Relaxed structures: amorphous Hf62Sr38 oxynitride with 21% N

A learned potential made each cell by melting and quenching, and DFT then relaxed it at 0 K.

A cell of the glass, with its volume free (Hf25N12O47Sr15), relaxed in r2SCAN+rVV10:
99
Lattice="11.5022 0 0 0 11.5022 0 0 0 11.5022" pbc="T T T"
Sr 5.274 6.374 0.233
Sr 7.729 2.743 0.562
Sr 8.767 6.912 0.591
O 10.323 8.707 0.602
Sr 6.134 10.96 0.649
O 1.645 0.769 0.653
O 10.395 2.782 0.675
O 11.132 6.002 0.723
O 5.33 1.68 0.781
Hf 0.646 7.71 0.839
Sr 2.879 10.296 1.34
O 10.267 11.238 1.347
Hf 11.43 1.332 1.447
O 3.027 3.475 1.551
O 8.369 4.846 1.822
O 2.295 6.814 1.772
O 6.61 6.964 2.105
O 8.178 9.438 2.102
O 5.041 4.838 2.159
O 0.804 9.32 2.205
Hf 4.702 2.579 2.439
Sr 10.622 4.465 2.56
O 5.269 9.89 2.645
Hf 10.236 9.57 2.654
Hf 2.979 5.173 2.782
Hf 6.824 5.029 3.022
O 4.04 0.804 3.25
N 6.693 2.903 3.181
Hf 6.786 8.521 3.238
O 0.072 1.907 3.275
O 10.652 7.65 3.41
O 1.224 4.81 3.72
Sr 1.574 7.932 3.989
O 3.709 3.59 4.104
O 9.969 10.484 4.322
Hf 4.782 10.786 4.448
Sr 2.176 1.791 4.477
N 3.602 6.438 4.474
N 8.063 7.62 4.645
O 6.536 0.307 4.982
O 6.423 5.217 4.995
N 3.017 9.721 5.033
Hf 6.918 2.247 5.063
N 5.734 8.877 5.119
N 10.107 5.064 5.191
Hf 9.963 7.11 5.203
Sr 10.488 1.143 5.336
Hf 0.612 4.814 5.625
Hf 4.381 4.903 5.557
Sr 8.078 10.048 5.801
O 0.579 6.847 5.934
Hf 4.105 8.079 5.929
O 8.583 2.638 6.112
O 0.727 2.797 6.144
O 5.411 2.956 6.089
O 3.882 0.592 6.201
Hf 6.835 6.924 6.203
O 0.675 11.223 6.41
O 2.668 4.527 6.773
Hf 2.607 10.622 6.798
N 4.904 6.371 7.023
Hf 9.31 4.316 7.141
N 10.177 8.302 7.177
O 9.462 11.343 7.162
N 8.106 5.92 7.444
O 7.255 8.495 7.525
Hf 4.661 1.943 7.646
N 3.914 9.284 7.689
Hf 10.956 10.169 7.665
N 11.308 4.825 7.769
Hf 0.096 6.865 8.003
Hf 1.285 3.14 8.103
O 6.071 0.932 8.442
O 2.02 7.033 8.397
O 1.412 9.794 8.445
O 2.825 1.709 8.543
Hf 3.491 5.568 8.474
O 4.883 3.867 8.571
Hf 8.561 7.585 8.779
Sr 8.706 1.268 8.871
Sr 5.978 10.023 8.856
O 11.491 2.16 9.143
N 8.534 3.699 9.052
Hf 6.843 4.745 9.174
O 2.19 4.335 9.513
Hf 3.014 8.635 9.469
O 10.326 6.891 9.583
O 10.538 10.756 9.617
O 4.088 6.918 9.839
Sr 1.27 0.26 9.912
O 7.347 6.492 10.073
O 8.117 9.061 10.2
Sr 10.824 4.387 10.377
O 4.248 9.84 10.664
Sr 3.839 2.939 10.817
O 6.097 4.227 10.932
O 1.667 8.72 11.009
O 8.102 0.312 11.085
Hf 9.398 10.293 11.138

A cell of the glass, with its volume free (Hf24N12O45Sr15), relaxed in r2SCAN+rVV10:
96
Lattice="11.3003 0 0 0 11.3003 0 0 0 11.3003" pbc="T T T"
O 1.031 8.806 0.04
Sr 3.302 9.562 0.281
O 9.789 0.016 0.482
Hf 3.511 1.595 0.644
O 0.365 5.97 0.595
O 8.161 2.851 1.08
N 8.153 8.157 1.197
O 7.165 11.124 1.232
O 3.516 5.533 1.408
O 10.972 3.311 1.529
O 6.019 6.442 1.637
Hf 8.834 9.986 1.746
O 3.149 0.042 1.9
Sr 6.052 3.974 1.89
O 5.151 1.79 2.113
Sr 0.705 0.731 2.226
O 8.395 5.118 2.235
Sr 0.739 7.733 2.172
O 2.65 2.69 2.265
O 3.396 8.38 2.259
O 10.736 9.826 2.676
Hf 9.393 3.356 2.766
Hf 4.279 6.749 2.81
Hf 6.526 0.661 2.924
Hf 7.854 6.937 2.919
Sr 1.351 4.42 3.163
O 7.805 2.161 3.635
N 8.229 10.496 3.731
Hf 3.628 1.767 3.768
O 10.414 1.773 3.788
O 2.262 6.553 3.787
N 9.71 7.35 3.803
O 6.106 7.787 3.891
Sr 3.108 9.853 4.1
O 5.089 11.291 4.115
O 10.156 4.444 4.316
O 2.132 0.631 4.397
O 4.66 5.464 4.404
Hf 10.256 9.14 4.524
Hf 8.987 0.748 4.779
O 5.173 2.782 4.754
O 7.67 5.811 4.799
O 2.541 3.221 4.968
N 0.886 8.819 5.34
Hf 9.831 6.062 5.491
Hf 5.982 6.582 5.549
Hf 2.077 7.099 5.631
Sr 6.316 9.869 5.653
Sr 7.449 3.403 5.776
O 10.227 10.882 5.842
Sr 0.638 1.734 5.875
O 3.962 8.035 5.855
Hf 4.097 3.975 5.986
O 7.458 0.765 6.117
O 0.458 5.968 6.259
O 9.639 8.215 6.465
O 5.914 4.912 6.899
O 3.039 5.649 6.866
O 9.471 2.169 6.97
O 8.91 5.131 7.08
N 6.798 7.527 7.174
Hf 0.151 9.636 7.176
O 4.143 2.843 7.577
O 0.7 3.279 7.682
O 1.178 11.195 7.755
Hf 8.535 0.475 7.852
O 7.193 10.146 7.995
Hf 8.376 8.514 8.07
Hf 1.547 4.996 8.192
Hf 10.008 3.758 8.331
Sr 4.329 7.618 8.356
O 9.768 10.228 8.44
Hf 7.199 5.75 8.455
O 0.58 8.387 8.602
Sr 2.578 1.573 8.739
N 11.114 5.365 9.218
Sr 5.859 2.93 9.271
O 8.145 4.158 9.324
N 7.693 1.235 9.471
N 8.12 7.225 9.649
N 2.588 6.493 9.655
O 2.32 3.903 9.838
N 5.633 5.754 9.926
N 10.387 2.54 10.011
Hf 0.793 7.102 10.209
Sr 0.206 10.758 10.165
Sr 6.283 10.738 10.272
O 4.202 0.512 10.351
O 5.285 8.61 10.538
Hf 3.76 5.151 10.771
Hf 8.892 1.66 11.012
Hf 0.659 3.278 11.008
Hf 6.595 7.323 11.142
N 1.563 1.516 11.166
O 4.561 3.303 11.231
Sr 9.356 5.409 11.244

A cell of the glass, with its volume free (Hf24N12O45Sr15), relaxed in r2SCAN+rVV10:
96
Lattice="11.2542 0 0 0 11.2542 0 0 0 11.2542" pbc="T T T"
Hf 9.26 11.252 0.048
Sr 1.054 6.222 0.068
O 7.144 3.408 0.174
O 11.251 0.265 0.272
Sr 4.135 8.011 0.315
Hf 9.109 7.246 0.415
O 1.968 9.219 0.585
Hf 5.481 4.315 0.791
O 0.765 3.746 0.896
O 9.493 5.138 0.85
O 7.252 0.017 0.968
Hf 2.651 3.162 1.063
O 3.137 5.32 1.157
O 9.151 1.675 1.354
Hf 8.556 3.602 1.69
O 10.709 7.559 1.705
Sr 4.966 0.406 1.763
O 2.593 1.127 1.758
O 7.909 7.383 1.967
N 4.523 3.224 2.424
O 4.305 9.381 2.361
Sr 11.252 1.504 2.499
O 6.926 4.631 2.504
O 9.676 10.445 2.722
Hf 7.98 0.269 2.796
Sr 0.038 5.118 2.865
Sr 1.732 9.317 2.943
O 1.879 3.323 3.283
O 9.826 3.41 3.265
Hf 9.718 8.48 3.283
Sr 3.328 5.434 3.647
O 6.443 10.566 3.581
Hf 7.433 6.309 3.662
Hf 2.818 1.679 3.876
N 7.373 1.889 3.88
O 1.507 0.194 3.984
Hf 5.842 3.238 3.978
O 9.465 6.237 4.076
Hf 5.057 8.851 4.128
N 5.564 6.851 4.318
O 3.145 8.158 4.495
O 7.997 8.25 4.457
N 11.157 8.492 4.665
N 4.739 1.49 4.78
O 1.113 5.843 5.039
O 7.062 4.769 5.142
Hf 6.459 0.451 5.487
Sr 8.94 3.212 5.504
O 4.575 4.065 5.523
Hf 10.485 6.879 5.746
O 8.391 10.738 5.756
O 2.238 1.915 5.857
N 5.679 9.789 5.93
Hf 2.139 7.358 6.066
Hf 5.584 5.798 6.236
Sr 0.773 10.975 6.226
Hf 7.536 8.913 6.311
Hf 4.03 2.375 6.605
Sr 0.887 3.728 6.838
O 9.982 5.012 6.845
O 3.658 6.309 6.774
O 7.542 1.658 6.907
O 10.51 1.656 6.958
O 9.191 7.728 7.107
O 2.203 9.119 7.054
O 6.494 7.331 7.22
N 0.56 7.052 7.451
Hf 9.064 0.453 7.632
N 4.924 1.169 7.986
Sr 4.261 9.797 7.994
O 2.919 3.171 8.142
O 5.861 5.002 8.176
O 7.782 9.898 8.151
O 10.581 10.046 8.18
Hf 10.318 6.023 8.549
Hf 1.196 8.621 8.828
Sr 6.9 2.857 9.041
Hf 9.237 8.805 9.025
Sr 3.512 5.27 9.14
Hf 6.508 6.721 9.224
O 1.929 10.52 9.244
O 0.292 4.736 9.321
N 8.775 0.973 9.608
Hf 3.664 1.781 9.574
N 8.495 6.689 9.64
O 2.531 7.453 9.693
O 5.605 8.449 9.658
O 10.901 7.662 9.89
Sr 6.466 10.648 10.041
Sr 10.966 2.625 10.285
O 1.946 1.91 10.594
O 4.085 0.055 10.719
N 4.347 3.208 10.771
O 5.519 5.969 10.86
N 8.836 9.253 10.958
Hf 1.955 11.039 11.164

A cell of the glass, with its volume free (Hf24N12O45Sr15), relaxed in r2SCAN+rVV10:
96
Lattice="11.3815 0 0 0 11.3815 0 0 0 11.3815" pbc="T T T"
Sr 10.196 10.626 0.139
Sr 6.944 9.59 0.212
O 8.002 0.44 0.28
O 5.76 3.275 0.253
O 0.912 3.987 0.345
N 0.61 7.036 0.401
Hf 4.243 7.843 0.47
O 1.223 0.363 0.739
Sr 7.418 5.428 0.724
Hf 3.198 10.889 0.753
Hf 2.073 2.463 1.033
Hf 2.056 5.642 1
O 8.576 2.879 1.198
O 3.916 1.462 1.313
O 5.938 7.281 1.275
O 3.296 4.042 1.458
O 9.708 5.622 1.507
N 9.057 8.66 1.543
O 4.303 9.491 1.737
Hf 10.558 7.381 1.92
O 3.142 7.07 2.141
Hf 8.023 1.141 2.213
Hf 5.108 3.342 2.237
Sr 10.48 3.509 2.536
N 10.022 0.427 2.606
O 7.095 10.612 2.661
Hf 0.646 0.036 2.777
O 6.502 4.701 2.843
O 6.172 1.769 2.884
O 1.218 2.097 2.874
O 1.093 5.312 2.859
N 0.499 9.239 2.878
O 2.648 10.849 2.872
Hf 2.583 8.772 3.152
Hf 8.184 9.129 3.331
Sr 5.164 6.598 3.589
Sr 4.94 11.168 3.643
O 8.582 2.017 4.071
O 4.332 3.735 4.065
N 10.37 7.149 4.073
O 7.119 7.79 4.347
Hf 0.543 5.886 4.583
O 3.907 9.018 4.553
Hf 9.78 0.529 4.769
Hf 11.039 8.948 4.791
Sr 6.614 3.112 4.925
Sr 8.469 5.868 4.895
O 1.593 7.748 4.901
O 0.363 11.271 4.865
Sr 2.42 2.854 4.997
O 10.766 4.239 5.044
N 9.18 9.971 4.967
O 3.81 0.921 5.564
Sr 2.436 10.372 6.047
O 1.7 5.448 6.258
O 9.807 1.548 6.563
O 7.339 4.605 6.813
O 0.296 8.8 6.815
Sr 7.143 8.779 6.775
O 6.436 1.964 6.933
Hf 10.722 3.293 6.855
O 9.157 7.16 6.938
Hf 1.735 7.297 7.043
Hf 4.716 0.927 7.344
O 1.081 2.656 7.429
N 5.642 10.561 7.847
Sr 8.127 0.468 8.047
N 3.351 8.071 8.009
O 10.087 4.618 8.083
O 4.727 4.958 8.222
O 6.578 6.962 8.247
O 2.957 11.213 8.204
Hf 6.234 3.508 8.323
Hf 8.271 5.788 8.292
Hf 10.165 8.31 8.392
O 8.803 9.664 8.471
N 4.416 2.436 8.677
O 0.664 6.834 8.661
Sr 2.567 4.003 8.887
Hf 4.699 6.781 8.932
Hf 4.197 9.885 9.11
Sr 0.927 0.757 9.213
O 6.686 1.719 9.606
O 9.277 7 9.638
N 7.772 4.241 9.674
O 0.055 9.366 9.717
O 9.858 1.585 9.811
Hf 1.468 7.961 10.224
O 5.308 8.374 10.158
O 2.622 2.037 10.508
Sr 10.581 5.19 10.484
Hf 4.795 1.842 10.601
Hf 8.256 2.37 10.663
N 3.232 6.379 10.669
O 4.764 11.176 10.75
N 2.805 9.355 10.875

A cell of the glass, with its volume free (Hf25N12O47Sr15), relaxed in r2SCAN+rVV10:
99
Lattice="11.384 0 0 0 11.384 0 0 0 11.384" pbc="T T T"
Hf 8.746 4.893 0.107
O 4.217 3.597 0.226
N 7.638 0.105 0.474
O 1.676 9.839 0.529
O 10.477 2.061 0.736
O 7.962 3.198 0.668
Hf 2.951 5.295 0.742
O 4.276 9.06 0.673
N 8.474 8.222 0.827
O 10.602 5.282 1.012
Sr 11.187 8.097 0.961
O 2.181 7.232 1.082
Hf 0.427 3.495 1.159
Hf 8.566 1.445 1.601
Sr 5.349 11.253 1.694
Sr 5.973 4.159 1.89
O 1.756 2.454 2.233
O 6.253 6.704 2.278
Hf 2.833 8.927 2.314
Sr 0.958 0.217 2.372
O 6.828 1.878 2.61
O 3.763 4.953 2.585
O 1.097 4.881 2.682
O 8.513 5.21 2.662
Hf 8.044 7.434 2.739
O 3.228 10.806 2.752
O 9.583 0.388 2.964
O 10.127 7.366 3.128
O 0.983 9.014 3.093
Hf 10.572 5.408 3.176
Hf 2.655 3.614 3.669
O 7.833 9.151 3.755
O 4.105 2.251 3.923
O 3.667 8.196 3.946
O 5.976 11.195 4.028
N 10.079 3.49 4.084
Sr 10.359 9.548 4.343
O 6.163 4.03 4.418
Hf 5.987 1.858 4.475
Sr 5.169 6.355 4.482
O 0.195 0.33 4.693
Hf 9.905 1.411 4.666
Hf 8.101 4.412 4.651
O 7.95 6.49 4.848
Sr 1.73 7.256 5.049
Sr 3.894 10.469 5.014
O 7.974 2.315 5.09
O 1.304 3.215 5.242
O 11.066 5.851 5.197
O 3.143 5.09 5.297
Hf 7.178 10.187 5.316
O 8.829 11.291 5.799
Hf 10.853 3.951 6.071
Hf 9.386 6.891 6.346
O 8.298 8.709 6.369
N 6.077 0.952 6.53
O 5.797 9.275 6.507
O 2.254 9.689 6.458
N 8.989 4.732 6.578
Sr 1.279 0.722 6.683
O 10.274 2.04 6.691
O 3.239 2.125 6.685
Hf 2.498 3.98 6.814
O 11.139 8.112 6.763
Hf 7.954 1.741 7.11
O 6.032 6.132 7.619
Hf 4.999 2.397 7.748
O 0.7 4.098 7.724
O 2.534 6.909 7.709
Hf 6.863 8.011 7.875
Hf 1.375 8.714 7.889
Sr 9.516 10.066 7.981
N 6.903 3.184 8.072
N 8.638 6.961 8.22
O 0.394 10.538 8.322
N 3.728 4.081 8.514
Hf 7.944 4.994 8.497
Hf 4.213 6.184 8.609
Sr 4.913 10.487 8.575
O 8.61 0.844 8.774
O 5.057 8.085 9.062
O 2.712 9.79 9.347
O 7.436 9.388 9.376
N 4.6 1.472 9.456
Sr 10.585 2.157 9.477
Sr 0.27 5.689 9.483
N 9.496 4.339 9.745
O 0.956 8.03 9.895
O 1.557 1.269 10.16
Hf 3.147 2.801 10.172
Hf 1.058 10.723 10.237
Sr 6.917 1.999 10.274
O 7.13 5.47 10.473
N 3.787 6.351 10.59
O 10.451 10.305 10.741
Hf 2.943 8.251 10.759
N 1.577 4.131 11.039
Hf 8.511 9.879 11.051
Sr 6.115 7.496 11.344

A cell of the glass, with its volume free (Hf24N12O45Sr15), relaxed in r2SCAN+rVV10:
96
Lattice="11.2569 0 0 0 11.2569 0 0 0 11.2569" pbc="T T T"
O 10.364 3.263 0.07
O 6.756 7.98 0.422
Hf 10.151 10.275 0.533
O 7.854 4.653 0.614
Hf 9.791 5.291 0.582
Sr 5.066 5.995 0.595
O 3.961 8.21 0.607
N 5.71 11.099 0.6
O 9.085 0.844 0.697
Sr 1.474 3.287 0.684
O 9.231 7.175 1.026
O 0.563 5.743 1.074
Hf 2.334 9.218 1.29
O 8.446 9.789 1.528
Hf 7.287 0.464 1.677
N 0.363 9.862 1.83
N 3.333 4.699 1.919
O 2.975 10.758 2.283
N 7.007 2.43 2.423
O 6.497 6.137 2.434
Hf 7.499 7.995 2.351
Sr 10.053 2.363 2.487
O 1.329 1.907 2.573
O 9.576 4.871 2.615
Hf 1.908 5.764 2.721
O 2.031 7.795 2.683
Hf 7.511 4.451 2.75
Sr 10.748 7.699 2.754
Sr 3.863 2.607 3.108
Hf 1.115 0.064 3.188
O 5.898 8.526 3.309
N 7.256 0.028 3.691
O 10.445 0.389 3.851
O 0.649 4.631 3.869
O 8.846 8.543 3.949
Sr 4.811 10.433 3.911
Sr 4.921 6.535 4.335
O 8.674 3.358 4.412
Hf 7.106 1.954 4.531
O 6.078 4.087 4.462
O 8.047 6.009 4.52
Hf 9.986 4.95 4.743
Hf 8.88 10.49 4.654
O 2.54 6.192 4.75
O 1.962 10.888 4.901
O 5.119 1.512 5.028
O 10.685 6.878 5.098
O 2.906 3.127 5.482
Sr 1.518 8.424 5.537
O 8.55 0.956 5.846
Hf 1.713 4.671 5.782
O 11.094 3.748 6.041
Hf 7.15 5.063 6.143
Hf 8.881 7.582 6.052
O 10.527 10.011 6.074
Sr 10.963 1.353 6.249
O 7.868 9.451 6.156
Hf 4.877 3.203 6.34
N 4.197 9.097 6.634
Sr 3.278 0.489 6.71
N 4.852 5.209 6.699
N 9.09 5.411 6.769
N 6.948 3.039 6.916
N 6.923 7.084 7.086
Hf 6.158 9.285 7.248
Hf 7.781 1.277 7.696
O 6.278 0.027 7.753
N 1.261 5.189 7.772
O 9.799 8.062 7.799
Hf 10.555 4.652 7.925
O 1.334 8.89 7.938
O 4.135 2.438 7.958
Hf 10.722 9.857 8.045
O 1.002 0.35 8.083
Hf 5.17 6.549 8.181
O 9.466 0.216 8.505
O 9.916 2.843 8.466
Hf 3.317 8.964 8.52
O 3.291 6.98 8.999
O 3.613 10.917 9.02
Sr 3.148 4.243 9.064
N 5.534 8.662 9.106
Sr 7.639 4.237 9.456
O 5.52 5.238 9.605
Sr 0.791 7.175 9.644
O 7.684 1.881 9.707
O 9.911 5.629 9.75
Sr 8.403 7.71 9.828
Hf 1.854 0.31 9.854
Sr 5.178 1.307 9.876
O 10.313 9.199 10.115
Hf 9.714 1.714 10.155
O 2.698 2.023 10.395
O 2.004 9.595 10.555
O 0.032 0.543 10.771
Hf 5.432 9.252 11.096
